Relaxed structures: P2/c YTaO4(010) on R-3m Sb2Te3(0001)

3 cells of YTaO4(010) on 5 of Sb2Te3(0001), with [10-1] along [10-10]; the film is strained by +3.5% and −4.8% in the plane and +1.4% along its normal. The learned potential PET-MAD placed the film on the substrate, for up to three pairs of terminations. DFT then relaxed up to 6 Å on each side of the interface, with the rest of the substrate held and the rest of the film rigid, and the same atoms of each slab alone.

The interface (96 O, 30 Sb, 24 Ta, 45 Te and 24 Y atoms), relaxed in r2SCAN+rVV10:
219
Lattice="0 7.4168 0 -10.7052 -3.7084 0 0 0 64.8" pbc="T T F"
Te -8.559 0 6.575
Te -4.277 0 6.575
Te -10.701 3.709 6.575
Te -6.418 3.709 6.575
Te -2.136 3.709 6.575
Sb -8.56 -2.469 8.267
Sb -10.701 1.239 8.267
Sb -6.419 1.239 8.267
Sb -2.137 1.239 8.267
Sb -4.278 4.948 8.267
Te -10.703 -1.234 10.239
Te -6.421 -1.234 10.239
Te -8.562 2.474 10.239
Te -4.28 2.474 10.239
Te -2.139 6.183 10.239
Sb -8.564 0 12.206
Sb -4.282 0 12.206
Sb 0 0 12.206
Sb -6.423 3.708 12.206
Sb -2.141 3.708 12.206
Te -8.564 -2.472 13.908
Te -6.423 1.236 13.908
Te -2.141 1.236 13.908
Te -4.282 4.944 13.908
Te 0 4.944 13.908
Te -6.423 -1.236 16.936
Te -8.564 2.472 16.936
Te -4.282 2.472 16.936
Te 0 2.472 16.936
Te -2.141 6.181 16.936
Sb -8.564 0 18.637
Sb -4.282 0 18.637
Sb 0 0 18.637
Sb -6.423 3.708 18.637
Sb -2.141 3.708 18.637
Te -8.564 -2.472 20.611
Te -6.423 1.236 20.611
Te -2.141 1.236 20.611
Te -4.282 4.944 20.611
Te 0 4.944 20.611
Sb -6.423 -1.236 22.585
Sb -8.564 2.472 22.585
Sb -4.282 2.472 22.585
Sb 0 2.472 22.585
Sb -2.141 6.181 22.585
Te -8.564 0 24.286
Te -4.282 0 24.286
Te 0 0 24.286
Te -6.423 3.708 24.286
Te -2.141 3.708 24.286
Te -8.564 -2.472 27.315
Te -6.423 1.236 27.315
Te -2.141 1.236 27.315
Te -4.282 4.944 27.315
Te 0 4.944 27.315
Sb -6.423 -1.236 29.016
Sb -8.564 2.472 29.016
Sb -4.282 2.472 29.016
Sb 0 2.472 29.016
Sb -2.141 6.181 29.016
Te -6.424 3.699 30.947
Te -8.554 0.005 31.023
Te -4.279 0.003 30.974
Te -10.698 3.672 31.013
Te -2.148 3.702 31.015
Sb -10.701 1.222 32.947
Sb -6.447 1.182 32.927
Sb -4.249 4.898 32.949
Sb -8.562 -2.506 33.034
Sb -2.15 1.21 33.037
Te -8.561 2.442 34.639
Te -2.183 6.13 34.643
Te -10.682 -1.337 34.695
Te -6.455 -1.203 34.675
Te -4.212 2.506 34.676
O -9.003 0.5 37.183
O -4.807 0.564 37.184
O -1.859 0.598 37.19
O -5.435 4.288 37.182
O -1.241 4.259 37.186
O -8.377 4.361 37.19
Y -10.47 -3.103 37.982
Y -6.907 0.544 37.972
Y -3.338 4.272 37.978
Ta -10.473 0.567 38.298
Ta -3.335 0.573 38.298
Ta -6.905 4.287 38.298
O -10.471 2.393 39.012
O -6.909 2.459 39.013
O -3.314 6.171 39.037
O -6.903 -1.32 39.072
O -10.466 -1.24 39.078
O -3.356 2.387 39.053
O -5.014 0.464 39.835
O -8.792 0.674 39.829
O -1.651 0.68 39.836
O -8.581 4.18 39.833
O -1.449 4.18 39.835
O -5.221 4.379 39.831
Ta -5.125 -1.285 40.609
Ta -8.686 2.426 40.598
Ta -1.545 2.428 40.614
Y -8.688 -1.281 40.909
Y -5.112 2.425 40.903
Y -1.556 6.136 40.902
O -6.571 -0.957 41.739
O -7.231 2.099 41.718
O -0.097 2.103 41.743
O -10.142 2.754 41.717
O -3.003 2.755 41.733
O -3.666 5.807 41.727
O -8.328 -2.804 42.675
O -9.047 0.244 42.672
O -1.91 0.244 42.672
O -4.76 0.905 42.675
O -5.479 3.953 42.672
O -1.191 4.613 42.675
Y -10.471 -3.137 43.48
Y -6.903 0.571 43.48
Y -3.334 4.28 43.48
Ta -10.471 0.572 43.846
Ta -3.334 0.572 43.846
Ta -6.902 4.281 43.846
O -6.83 -1.352 44.624
O -10.546 -1.211 44.622
O -10.398 2.356 44.624
O -3.261 2.356 44.624
O -6.978 2.497 44.622
O -3.41 6.205 44.622
O -5.042 0.5 45.297
O -8.764 0.644 45.295
O -1.627 0.644 45.295
O -8.61 4.209 45.297
O -1.473 4.209 45.297
O -5.195 4.352 45.295
Ta -5.12 -1.282 46.073
Ta -8.688 2.426 46.073
Ta -1.551 2.426 46.073
Y -8.689 -1.282 46.438
Y -5.121 2.426 46.438
Y -1.552 6.134 46.438
O -6.545 -0.949 47.244
O -7.262 2.096 47.244
O -0.126 2.096 47.244
O -10.114 2.76 47.244
O -2.977 2.76 47.244
O -3.694 5.804 47.244
O -8.328 -2.804 48.182
O -9.047 0.244 48.178
O -1.91 0.244 48.178
O -4.76 0.905 48.182
O -5.479 3.953 48.178
O -1.191 4.613 48.182
Y -10.471 -3.137 48.987
Y -6.903 0.571 48.987
Y -3.334 4.28 48.987
Ta -10.471 0.572 49.353
Ta -3.334 0.572 49.353
Ta -6.902 4.281 49.353
O -6.83 -1.352 50.13
O -10.546 -1.211 50.129
O -10.398 2.356 50.13
O -3.261 2.356 50.13
O -6.978 2.497 50.129
O -3.41 6.205 50.129
O -5.042 0.5 50.804
O -8.764 0.644 50.802
O -1.627 0.644 50.802
O -8.61 4.209 50.804
O -1.473 4.209 50.804
O -5.195 4.352 50.802
Ta -5.12 -1.282 51.58
Ta -8.688 2.426 51.58
Ta -1.551 2.426 51.58
Y -8.689 -1.282 51.945
Y -5.121 2.426 51.945
Y -1.552 6.134 51.945
O -6.545 -0.949 52.751
O -7.262 2.096 52.751
O -0.126 2.096 52.751
O -10.114 2.76 52.751
O -2.977 2.76 52.751
O -3.694 5.804 52.751
O -8.36 -2.813 53.688
O -9.016 0.25 53.69
O -1.879 0.25 53.69
O -4.791 0.895 53.688
O -5.448 3.959 53.69
O -1.223 4.604 53.688
Y -10.47 -3.137 54.52
Y -6.902 0.572 54.52
Y -3.333 4.28 54.52
Ta -10.473 0.572 54.807
Ta -3.337 0.572 54.807
Ta -6.905 4.28 54.807
O -6.849 -1.393 55.599
O -10.538 -1.171 55.597
O -3.401 -1.171 55.597
O -10.417 2.316 55.599
O -3.28 2.316 55.599
O -6.97 2.537 55.597
O -5.147 0.504 56.365
O -8.672 0.638 56.372
O -1.535 0.638 56.372
O -8.716 4.212 56.365
O -1.579 4.212 56.365
O -5.104 4.346 56.372
Ta -5.127 -1.282 57.163
Ta -8.695 2.426 57.163
Ta -1.558 2.426 57.163
Y -8.694 -1.284 57.368
Y -5.125 2.424 57.368
Y -1.557 6.133 57.368
O -6.619 -1.272 58.25
O -10.187 2.436 58.25
O -7.203 2.424 58.249
O -3.05 2.436 58.25
O -0.066 2.424 58.249
O -3.634 6.132 58.249

The strained slab of P2/c YTaO4(010) alone (96 O, 24 Ta and 24 Y atoms), relaxed in r2SCAN+rVV10:
144
Lattice="0 7.4168 0 -10.7052 -3.7084 0 0 0 34.56" pbc="T T F"
O -8.987 0.562 6.748
O -4.824 0.578 6.749
O -1.85 0.562 6.748
O -8.393 4.286 6.749
O -5.418 4.27 6.748
O -1.256 4.286 6.749
Y -10.474 -3.139 7.606
Y -6.906 0.569 7.606
Y -3.337 4.278 7.606
Ta -10.474 0.57 7.839
Ta -3.337 0.57 7.839
Ta -6.905 4.278 7.839
O -6.92 -1.342 8.623
O -10.458 -1.227 8.623
O -10.489 2.366 8.623
O -3.352 2.366 8.623
O -6.89 2.482 8.623
O -3.321 6.19 8.623
O -5.049 0.462 9.396
O -8.759 0.676 9.395
O -1.623 0.675 9.395
O -8.617 4.17 9.396
O -1.48 4.17 9.396
O -5.191 4.384 9.395
Ta -5.119 -1.286 10.181
Ta -8.687 2.423 10.181
Ta -1.551 2.423 10.181
Y -8.688 -1.285 10.473
Y -5.119 2.423 10.473
Y -1.551 6.132 10.473
O -6.574 -0.965 11.303
O -7.232 2.104 11.303
O -0.096 2.104 11.303
O -10.143 2.744 11.303
O -3.006 2.744 11.303
O -3.664 5.812 11.303
O -8.328 -2.807 12.243
O -9.047 0.241 12.239
O -1.91 0.241 12.239
O -4.76 0.901 12.243
O -5.479 3.949 12.239
O -1.191 4.61 12.243
Y -10.471 -3.141 13.047
Y -6.903 0.568 13.047
Y -3.334 4.276 13.047
Ta -10.471 0.569 13.414
Ta -3.334 0.569 13.414
Ta -6.902 4.277 13.414
O -6.83 -1.356 14.191
O -10.546 -1.215 14.189
O -10.398 2.353 14.191
O -3.261 2.353 14.191
O -6.978 2.494 14.189
O -3.41 6.202 14.189
O -5.042 0.497 14.864
O -8.764 0.64 14.862
O -1.627 0.64 14.862
O -8.61 4.205 14.864
O -1.473 4.205 14.864
O -5.195 4.349 14.862
Ta -5.12 -1.286 15.641
Ta -8.688 2.423 15.641
Ta -1.551 2.423 15.641
Y -8.689 -1.286 16.005
Y -5.121 2.422 16.005
Y -1.552 6.131 16.005
O -6.545 -0.952 16.811
O -7.262 2.092 16.812
O -0.126 2.092 16.812
O -10.114 2.756 16.811
O -2.977 2.756 16.811
O -3.694 5.801 16.812
O -8.328 -2.807 17.75
O -9.047 0.241 17.746
O -1.91 0.241 17.746
O -4.76 0.901 17.75
O -5.479 3.949 17.746
O -1.191 4.61 17.75
Y -10.471 -3.141 18.554
Y -6.903 0.568 18.554
Y -3.334 4.276 18.554
Ta -10.471 0.569 18.92
Ta -3.334 0.569 18.92
Ta -6.902 4.277 18.92
O -6.83 -1.356 19.698
O -10.546 -1.215 19.696
O -10.398 2.353 19.698
O -3.261 2.353 19.698
O -6.978 2.494 19.696
O -3.41 6.202 19.696
O -5.042 0.497 20.371
O -8.764 0.64 20.369
O -1.627 0.64 20.369
O -8.61 4.205 20.371
O -1.473 4.205 20.371
O -5.195 4.349 20.369
Ta -5.12 -1.286 21.147
Ta -8.688 2.423 21.147
Ta -1.551 2.423 21.147
Y -8.689 -1.286 21.512
Y -5.121 2.422 21.512
Y -1.552 6.131 21.512
O -6.545 -0.952 22.318
O -7.262 2.092 22.319
O -0.126 2.092 22.319
O -10.114 2.756 22.318
O -2.977 2.756 22.318
O -3.694 5.801 22.319
O -8.36 -2.817 23.256
O -9.016 0.247 23.258
O -1.879 0.247 23.258
O -4.791 0.892 23.256
O -5.448 3.955 23.258
O -1.223 4.6 23.256
Y -10.47 -3.14 24.088
Y -6.902 0.568 24.088
Y -3.333 4.277 24.088
Ta -10.473 0.569 24.374
Ta -3.337 0.569 24.374
Ta -6.905 4.277 24.374
O -6.849 -1.396 25.166
O -10.538 -1.175 25.164
O -3.401 -1.175 25.164
O -10.417 2.312 25.166
O -3.28 2.312 25.166
O -6.97 2.534 25.164
O -5.147 0.5 25.932
O -8.672 0.635 25.939
O -1.535 0.635 25.939
O -8.716 4.209 25.932
O -1.579 4.209 25.932
O -5.104 4.343 25.939
Ta -5.127 -1.285 26.73
Ta -8.695 2.423 26.73
Ta -1.558 2.423 26.73
Y -8.694 -1.287 26.936
Y -5.125 2.421 26.936
Y -1.557 6.129 26.936
O -6.619 -1.276 27.817
O -10.187 2.433 27.817
O -7.203 2.421 27.816
O -3.05 2.433 27.817
O -0.066 2.421 27.816
O -3.634 6.129 27.816
